Relaxed structures: amorphous Sb23As7Te41S29

A learned potential made each cell by melting and quenching, and DFT then relaxed it at 0 K.

A cell of the glass, with its volume free (7 As, 29 S, 23 Sb and 41 Te atoms), relaxed in r2SCAN+rVV10:
100
Lattice="14.6919 0 0 0 14.6919 0 0 0 14.6919" pbc="T T T"
Te 7.779 4.569 0.046
S 2.212 7.083 0.148
Sb 2.631 13.59 0.19
S 2.274 1.689 0.34
Te 10.475 13.412 0.331
Sb 11.624 4.981 0.382
Te 3.073 10.633 0.449
S 5.043 14.063 0.519
Te 13.099 9.436 0.715
As 11.647 1.034 1.009
Te 5.41 7.894 0.998
Sb 4.74 1.823 1.125
Te 7.76 2.094 1.411
S 13.55 6.009 1.449
Te 4.338 4.748 1.68
Te 9.465 8.596 1.682
Te 5.696 10.344 2.24
Te 13.667 0.204 2.447
Sb 7.58 6.605 2.362
Te 13.895 11.348 2.515
S 10.442 5.197 2.578
Te 9.937 12.31 2.766
Te 2.054 3.963 3.054
Sb 1.926 10.784 3.093
Te 7.301 13.498 3.236
S 3.171 13.877 3.19
Sb 12.047 6.988 3.3
Te 13.373 2.779 3.387
Te 1.424 8.054 3.636
As 4.921 0.653 3.661
Te 7.826 9.296 3.854
Te 7.257 2.978 4.028
Te 10.598 2.588 4.16
Sb 1.627 0.184 4.832
S 13.31 5.452 4.918
Te 3.915 7.496 4.873
Te 10.718 0.09 5.343
Te 2.988 3.815 5.618
Te 4.565 10.069 5.619
S 10.189 7.061 5.683
S 13.138 9.26 5.791
As 3.85 1.27 5.891
Te 7.613 14.074 5.986
S 10.237 10.945 6.13
Te 1.486 12.527 6.405
Sb 11.527 5.13 6.587
Sb 0.076 7.586 6.611
Te 13.472 12.802 6.721
S 13.815 1.932 6.926
Te 6.578 7.087 6.948
Te 6.696 4.331 7.003
Sb 7.868 11.271 6.957
Te 5.089 13.218 6.97
Sb 11.15 8.894 7.2
Te 10.771 0.275 8.131
As 0.613 3.038 8.185
As 13.358 0.169 8.372
S 1.021 9.103 8.35
S 3.302 6.287 8.481
Te 4.617 9.984 8.506
Te 8.939 3.931 8.605
Te 2.15 0.916 8.725
Te 12.946 6.439 8.664
As 5.088 7.483 9.125
Te 6.274 1.134 9.174
Sb 13.612 10.842 9.508
Te 8.534 12.053 9.55
Te 4.047 2.732 9.675
Sb 1.526 7.186 9.974
S 1.083 11.851 10.08
Te 14.285 2.861 10.648
S 9.927 8.102 10.554
As 7.595 2.972 10.696
Te 11.784 4.101 10.721
S 6.142 4.679 10.737
S 12.476 12.829 10.7
Sb 5.983 12.803 10.785
Sb 7.842 9.285 11.308
S 2.829 8.538 11.478
Sb 0.069 13.614 11.481
S 13.336 9.417 11.562
S 2.664 4.694 12.021
Te 10.624 1.897 12.095
Sb 9.465 6.282 12.112
S 7.455 14.006 12.337
S 3.036 13.887 12.376
Sb 2.764 1.714 12.528
S 5.653 11.005 12.54
S 14.347 6.66 12.592
S 7.405 7.333 12.912
S 9.165 10.627 12.905
Sb 4.947 4.848 13.04
Sb 12.485 11.189 13.086
S 5.161 2.31 13.166
Sb 1.003 8.686 13.303
Te 12.945 1.248 13.44
S 14.618 12.339 13.591
Sb 1.025 5.185 13.941
Sb 7.425 12.083 13.915
S 10.889 7.105 14.003

A cell of the glass, with its volume free (7 As, 29 S, 23 Sb and 41 Te atoms), relaxed in r2SCAN+rVV10:
100
Lattice="14.7155 0 0 0 14.7155 0 0 0 14.7155" pbc="T T T"
Te 3.013 1.761 0.137
Te 6.577 4.305 0.22
Te 5.038 6.649 0.29
S 14.4 4.152 0.639
Sb 2.909 9.34 0.627
Te 8.836 1.804 0.811
Te 10.7 3.827 0.808
Sb 6.88 9.965 0.758
Te 5.935 14.397 0.836
As 14.403 1.904 0.869
Te 8.071 12.562 0.908
S 14.111 13.223 1.327
Sb 11.756 13.912 1.645
Te 9.344 9.006 1.911
S 3.571 11.35 1.898
Te 3.309 3.579 2.24
S 1.38 8.293 2.217
Sb 14.222 9.85 2.546
Te 12.491 1.79 2.748
Te 5.815 7.212 2.925
S 2.093 14.587 2.99
Sb 9.087 5.585 3.848
S 11.851 12.615 3.795
Sb 14.403 13.402 3.783
Te 6.505 11.24 3.931
S 7.61 3.615 4.067
Sb 1.253 2.535 4.178
S 13.051 8.431 4.183
S 0.726 11.232 4.25
As 3.699 13.715 4.214
Te 5.025 1.381 4.47
S 10.111 0.891 4.594
Te 0.137 5.176 4.592
Sb 8.957 9.874 4.603
Te 4.442 5.417 4.697
Te 4.446 9.861 5.092
S 10.672 4.599 5.428
Te 7.706 7.522 5.596
Te 2.174 6.665 5.702
Sb 8.942 2.586 5.945
Sb 13.042 10.236 5.966
Te 6.85 0.19 6.154
Te 14.321 0.974 6.328
Te 3.191 2.717 6.262
Sb 11.261 14.179 6.346
Te 2.623 13.432 6.61
S 11.096 9.142 7.109
As 4.426 11.52 7.142
Te 8.972 12.606 7.125
S 0.067 9.072 7.301
Sb 10.281 6.309 7.731
S 12.661 5.806 7.811
Te 0.221 3.182 7.859
S 10.882 1.317 8.158
S 12.744 12.202 8.251
S 5.477 8.078 8.356
S 3.138 10.211 8.458
As 0.88 10.825 8.478
Sb 6.104 5.703 8.655
Sb 10.749 10.982 8.78
S 9.228 4.245 8.859
S 3.84 4.847 9.056
Sb 2.493 6.912 9.22
Te 6.849 1.436 9.339
Te 3.161 1.166 9.428
As 9.576 0.339 9.64
S 0.704 5.368 9.845
Te 5.964 13.555 9.884
S 7.783 10.346 9.999
Te 14.04 14.634 10.014
Sb 13.162 6.651 10.057
As 0.824 2.052 10.205
S 10.364 7.3 10.169
S 0.642 9.726 10.444
Sb 5.901 8.929 10.65
S 2.331 12.809 10.901
Sb 9.662 5.135 11.097
Te 12.484 4.187 11.344
S 10.146 1.657 11.404
Te 6.746 6.318 11.358
As 3.888 14.334 11.44
Sb 2.792 10.414 11.706
Te 12.592 10.737 11.884
Te 6.512 2.589 11.959
Te 3.013 7.145 12.131
Te 10.608 12.638 12.134
Sb 7.902 11.564 12.223
Te 0.155 14.201 12.604
Sb 8.398 0.705 12.902
Te 3.236 3.717 12.976
Sb 0.359 4.421 12.971
Te 0.42 7.234 13.194
S 8.007 9.348 13.291
S 5.004 11.238 13.32
Te 12.805 1.072 13.647
Te 11.837 6.992 13.68
S 1.409 10.612 13.819
Te 11.999 9.635 14.36
Te 8.955 5.854 14.477
Sb 3.679 12.789 14.624

A cell of the glass, with its volume free (7 As, 29 S, 23 Sb and 41 Te atoms), relaxed in r2SCAN+rVV10:
100
Lattice="14.6239 0 0 0 14.6239 0 0 0 14.6239" pbc="T T T"
S 1.188 0.06 0.18
Te 10.758 4.161 0.293
Sb 11.126 11.119 0.306
Te 3.791 8.812 0.407
As 7.792 12.585 0.408
Sb 4.342 0.155 0.535
Te 8.975 6.771 0.777
S 13.314 11.748 1.115
S 5.837 5.399 1.153
Te 12.861 7.653 1.153
S 9.847 13.103 1.197
Te 3.459 11.299 1.523
Te 7.386 10.196 1.886
Te 6.667 14.226 2.115
S 3.527 1.71 2.208
Te 14.546 3.762 2.444
Te 2.255 5.285 2.363
Sb 0.973 0.843 2.483
Te 12.697 14.316 2.727
Sb 6.28 3.603 2.784
Te 11.359 2.061 3.352
S 8.344 4.8 3.519
Te 0.247 7.877 3.512
Sb 5.364 11.396 3.736
Sb 9.389 10.703 3.844
S 9.35 8.233 3.958
Te 1.038 12.74 4.278
Te 9.066 0.741 4.359
Te 4.143 4.716 4.382
S 11.659 5.694 4.446
Te 4.508 8.647 4.388
Te 13.028 9.767 4.523
Sb 14.038 5.381 5.088
Sb 4.122 1.176 5.419
S 1.537 1.921 5.463
S 7.751 11.295 5.552
Sb 9.01 3.934 5.713
Te 3.389 12.994 5.716
Sb 13.984 14.587 5.741
Te 6.952 7.494 5.837
Sb 10.883 7.633 5.827
S 6.478 14.532 5.826
Te 2.589 9.066 6.334
S 6.686 3.552 6.414
Te 11.887 12.784 6.655
S 13.257 3.255 6.78
Te 10.088 0.302 6.905
S 8.966 6.203 6.933
S 1.927 5.029 7.064
Te 13.915 10.223 7.126
S 13.405 6.734 7.342
Te 9.414 10.623 7.354
Sb 6.682 1.384 7.736
Sb 0.974 2.765 7.692
Te 5.32 6.354 7.768
S 4.224 1.582 7.887
S 0.577 14.404 7.974
S 5.627 10.128 8.084
As 12.497 4.853 8.302
As 4.084 8.579 8.575
Sb 1.045 6.411 8.885
Sb 7.746 8.912 9.117
Te 11.905 9.981 9.312
S 6.526 13.145 9.27
Sb 13.505 13.607 9.574
Te 11.626 1.235 9.701
Te 10.806 7.55 9.81
S 14.127 4.72 9.862
S 3.114 12.53 9.915
Sb 8.834 12.709 10.026
Te 3.322 4.9 10.389
Sb 5.313 11.416 10.661
S 6.876 3.072 10.974
Te 1.272 10.173 10.984
S 8.118 10.529 11.038
Te 2.047 2.442 11.128
Te 5.732 7.549 11.129
S 0.247 14.46 11.44
S 9.331 5.182 11.473
Sb 5.965 0.771 11.691
Te 14.065 8.214 11.779
Te 12.714 2.524 11.858
As 8.922 2.901 11.859
Sb 2.887 13.604 12.092
Te 11.579 11.855 12.217
As 11.342 5.346 12.428
Te 8.521 14.36 12.436
S 5.182 12.754 12.841
Te 3.584 5.569 13.054
S 14.424 4.849 13.428
Te 1.327 11.46 13.416
Te 10.808 7.819 13.524
Te 6.16 8.842 13.558
Sb 13.745 13.456 13.707
S 5.378 1.952 13.805
Sb 1.829 3.431 13.789
As 7.257 5.308 13.994
Sb 0.546 7.087 14.141
Te 11.933 1.547 14.351
As 8.4 3.103 14.368

A cell of the glass, with its volume free (7 As, 29 S, 23 Sb and 41 Te atoms), relaxed in r2SCAN+rVV10:
100
Lattice="14.6169 0 0 0 14.6169 0 0 0 14.6169" pbc="T T T"
Te 7.299 14.563 0.02
Te 14.242 3.431 0.42
S 11.491 7.523 0.449
Sb 4.588 13.532 0.385
Te 13.462 0.561 0.544
Te 5.183 7.231 0.516
Te 6.589 2.938 0.57
Te 3.082 9.635 0.611
Te 0.749 6.311 0.706
Sb 9.086 4.572 0.832
Te 1.568 12.082 0.83
Te 10.806 0.746 1.504
Te 4.663 4.834 1.76
Sb 8.875 11.552 2.129
S 11.545 10.879 2.163
S 6.226 11.76 2.308
S 4.285 0.217 2.446
S 10.49 2.967 2.355
Te 8.344 8.776 2.546
Sb 11.194 8.348 2.782
Sb 0.49 0.226 2.969
Sb 4.654 9.861 2.99
S 1.307 2.605 3.194
As 1.528 5.875 3.221
Te 14.57 9.598 3.253
S 7.984 0.394 3.368
As 2.174 8.269 3.844
Sb 7.413 2.806 3.891
S 3.277 11.707 3.862
Te 13.615 6.167 4.024
Sb 5.28 13.39 4.189
S 13.138 0.352 4.426
Te 10.072 5.76 4.424
Sb 11.732 11.666 4.575
S 9.2 12.012 4.582
S 5.285 2.061 4.875
Te 6.04 6.04 5.165
Te 13.081 3.764 5.284
As 0.883 2.565 5.414
Sb 9.231 0.02 5.46
Sb 8.318 7.576 5.686
S 11.463 9.571 5.738
S 2.089 8.117 6.05
Sb 14.027 8.857 6.036
Te 2.714 4.252 6.185
S 8.489 2.525 6.252
Te 5.739 10.133 6.409
Sb 2.965 11 6.575
Te 3.222 13.989 6.573
Sb 14.23 14.279 6.628
S 14.601 11.269 6.701
S 7.374 13.942 6.871
Sb 6.291 1.605 7.15
S 11.965 13.459 7.375
Sb 10.853 4.563 7.452
Te 6.111 4.93 7.932
S 11.719 6.842 7.892
S 14.052 1.786 7.983
S 8.93 10.547 8.046
Te 8.487 6.265 8.422
As 6.823 11.045 8.649
Sb 13.08 11.666 8.71
Te 1.881 4.316 8.859
S 14.188 8.607 8.987
Te 4.567 13.502 9.172
Te 3.259 6.693 9.304
Sb 13.364 5.956 9.526
Te 3.315 1.437 9.615
S 11.932 3.826 9.619
Te 2.809 11.092 9.586
S 0.06 13.436 9.637
As 13.376 0.714 9.903
Te 10.028 0.854 9.862
As 1.535 8.723 9.941
S 6.429 9.363 10.12
Te 9.907 11.536 10.118
Te 7.368 1.27 10.307
Te 6.858 3.94 10.811
Te 10.957 9.04 11.194
S 0.193 1.526 11.483
Sb 9.956 5.136 11.631
S 5.186 12.885 11.692
S 0.947 4.804 11.848
Sb 5.123 10.408 11.951
Te 4.336 2.177 12.092
Te 12.405 6.552 12.157
As 13.804 3.433 12.302
Sb 7.864 12.927 12.341
Te 13.799 10.681 12.393
Te 4.189 6.643 12.483
Te 1.031 8.616 12.529
Te 10.663 0.752 12.588
Te 1.035 12.745 12.84
Te 8.106 6.767 13.101
Te 10.811 12.626 13.077
S 7.198 10.783 13.395
S 10.458 3.721 13.635
Sb 2.592 4.585 13.802
Sb 9.81 8.919 13.863
Te 2.801 0.983 14.114

A cell of the glass, with its volume free (7 As, 29 S, 23 Sb and 41 Te atoms), relaxed in r2SCAN+rVV10:
100
Lattice="14.5939 0 0 0 14.5939 0 0 0 14.5939" pbc="T T T"
Sb 8.604 6.722 0.278
As 13.85 11.942 0.374
Te 0.309 14.356 0.536
S 0.939 6.004 0.611
Sb 1.384 3.639 0.811
S 10.457 10.131 0.848
Sb 8 10.513 0.926
Te 6.277 1.186 1.113
Te 9.945 3.976 1.188
Te 4.532 8.269 1.393
Te 2.578 12.973 1.521
Te 5.052 5.585 1.994
Te 12.74 7.402 2.065
Te 8.515 14.444 2.134
Te 2.215 8.869 2.742
S 13.383 2.581 2.873
Te 13.509 11.331 2.902
Te 5.312 12.116 2.957
S 7.925 8.986 3.089
S 2.543 1.453 3.204
Te 10.96 5.512 3.27
Sb 10.991 10.008 3.269
Sb 0.261 0.597 3.639
Te 6.241 2.604 3.931
S 1.583 4.859 4.135
S 9.543 11.968 4.069
Sb 10.686 1.665 4.325
As 7.31 0.185 4.485
Sb 7.413 10.813 4.661
S 12.131 14.299 4.699
Sb 13.8 4.065 4.82
Te 8.159 4.494 4.753
Sb 5.735 7.102 4.907
Te 3.737 9.232 5.173
Sb 2.598 2.913 5.259
Te 4.377 13.304 5.277
Te 1.692 12.494 5.461
Te 13.848 7.71 5.555
S 8.927 0.765 5.906
S 0.335 2 5.908
S 13.278 11.625 6.194
S 11.628 2.783 6.334
Sb 1.814 7.114 6.516
S 4.729 5.655 6.703
Sb 11.296 13.027 6.667
Te 7.497 8.329 6.808
S 10.744 6.071 7.037
Sb 9.636 3.921 7.274
S 10.816 9.521 7.343
Sb 13.249 9.561 7.723
S 5.872 2.887 7.782
As 1.385 13.009 8.043
As 6.461 5.075 8.079
Te 5.292 9.346 8.14
Te 6.133 14.257 8.105
Te 2.116 4.524 8.194
Te 2.678 0.741 8.449
Te 8.089 12.364 8.423
S 12.387 14.453 8.411
S 1.497 8.405 8.646
Sb 10.135 7.69 8.902
Te 14.155 3.921 8.978
S 2.903 11.651 8.986
As 7.364 1.778 9.09
As 2.912 7.103 9.915
S 11.418 2.599 10.02
Te 0.532 1.517 10.055
S 5.536 5.411 10.134
Te 12.683 7.359 10.127
Sb 10.764 0.205 10.245
S 8.984 4.969 10.191
Te 6.652 10.767 10.258
Te 13.802 11.62 10.291
Te 10.192 10.623 10.76
As 1.752 10.779 10.774
Sb 7.421 6.614 11.242
S 1.448 6.288 11.447
Te 6.334 2.179 11.488
Te 4.269 8.867 11.631
Sb 4.782 14.391 11.637
Sb 2.42 3.023 11.751
Sb 10.521 3.934 11.934
Sb 12.556 9.652 11.949
S 2.201 12.45 12.285
Te 12.734 14.496 12.397
Te 8.395 12.113 12.581
S 3.112 0.991 13.014
Te 9.141 1.783 13.147
S 0.428 3.147 13.13
S 10.414 7.269 13.25
S 7.212 5.352 13.33
Sb 2.678 6.985 13.544
Sb 3.254 11.031 14.013
Te 11.444 12.522 14.011
Te 6.009 13.396 14.014
Te 12.619 6.465 14.094
S 7.245 8.722 14.065
Te 1.044 9.248 14.146
Te 11.718 1.995 14.315
Te 4.161 3.833 14.565

A cell of the glass, with its volume free (7 As, 29 S, 23 Sb and 41 Te atoms), relaxed in r2SCAN+rVV10:
100
Lattice="14.7018 0 0 0 14.7018 0 0 0 14.7018" pbc="T T T"
Te 5.529 4.526 0.129
Te 8.482 11.503 0.245
Te 13.6 9.245 0.415
S 11.398 14.406 0.439
Te 3.247 9.079 0.451
Te 11.889 6.104 0.679
Te 1.189 6.223 0.687
Te 6.472 2.029 0.798
Te 0.166 3.746 1.338
Sb 9.805 9.141 1.28
Sb 13.166 13.134 1.628
Te 5.794 13.432 2.022
Sb 2.095 14.379 1.954
Te 9.013 3.158 2.237
S 14.474 0.434 2.333
As 3.942 5.056 2.284
Sb 8.992 13.499 2.381
Te 2.438 2.921 2.769
S 11.35 10.336 2.795
S 1.87 11.981 2.772
S 8.513 8.431 3.243
Te 0.963 7.287 3.309
S 5.147 7.675 3.349
Sb 3.133 9.124 3.278
S 11.43 14.018 3.532
S 5.254 4.28 3.981
Te 10.293 5.115 4.013
Te 5.866 0.694 4.179
S 8.35 12.052 4.263
S 2.773 0.038 4.39
Te 8.646 1.256 4.435
Te 11.96 2.947 4.524
Sb 9.764 10.031 4.67
As 2.44 12.553 4.898
S 4.599 11.665 4.992
S 13.809 12.23 5.187
Sb 4.811 6.355 5.406
As 11.628 12.762 5.371
Sb 7.813 4.163 5.774
Te 11.947 7.335 5.806
S 0.818 9.351 5.823
Sb 6.104 13.18 6.214
S 7.119 6.516 6.29
Te 14.381 5.625 6.427
Te 1.957 3.791 6.589
Te 0.114 1.649 6.87
Te 11.58 0.02 7.159
Sb 12.642 3.488 7.225
As 1.793 7.92 7.272
Sb 14.129 10.868 7.289
Te 5.584 2.777 7.389
Te 4.172 9.239 7.409
S 9.415 3.706 7.575
Te 9.937 7.642 7.689
S 4.515 14.218 7.79
Te 7.274 10.883 7.941
S 1.286 12.32 8.01
S 8.281 14.7 8.52
Te 11.432 12.477 8.78
Te 5.055 5.12 8.919
Te 2.363 4.639 9.537
Sb 8.846 5.19 9.48
Sb 6.317 0.976 9.641
Te 0.793 8.662 9.576
Sb 4.422 12.323 9.562
As 4.689 8.039 9.685
Sb 13.22 6.872 9.783
Te 7.234 8.749 9.792
Te 11.263 8.96 9.761
Sb 1.079 1.47 10.055
S 14.071 3.334 10.071
Sb 8.71 12.78 10.06
S 14.004 14.477 10.209
Sb 0.741 12.5 10.432
S 10.985 4.836 10.537
Sb 10.611 2.087 10.693
S 2.813 13.745 10.907
S 6.15 13.183 11.105
Te 7.963 2.962 11.266
Te 3.724 9.721 11.554
S 12.986 10.631 11.669
S 9.594 14.59 11.921
S 4.439 2.048 12.048
S 13.827 6.863 12.192
Te 2.414 5.546 12.326
Sb 13.929 3.555 12.538
S 0.884 1.675 12.685
Te 8.57 7.003 12.74
Sb 6.273 10.402 12.711
S 11.846 2.135 12.835
Sb 11.821 13.774 12.788
As 0.046 10.424 13.095
Te 10.811 11.103 13.054
As 12.179 7.835 13.391
Sb 2.918 3.109 13.646
Te 4.859 0.379 13.824
Te 0.337 12.906 13.96
Te 9.636 4.925 14.222
Te 6.358 7.933 14.228
Te 4.29 11.6 14.489
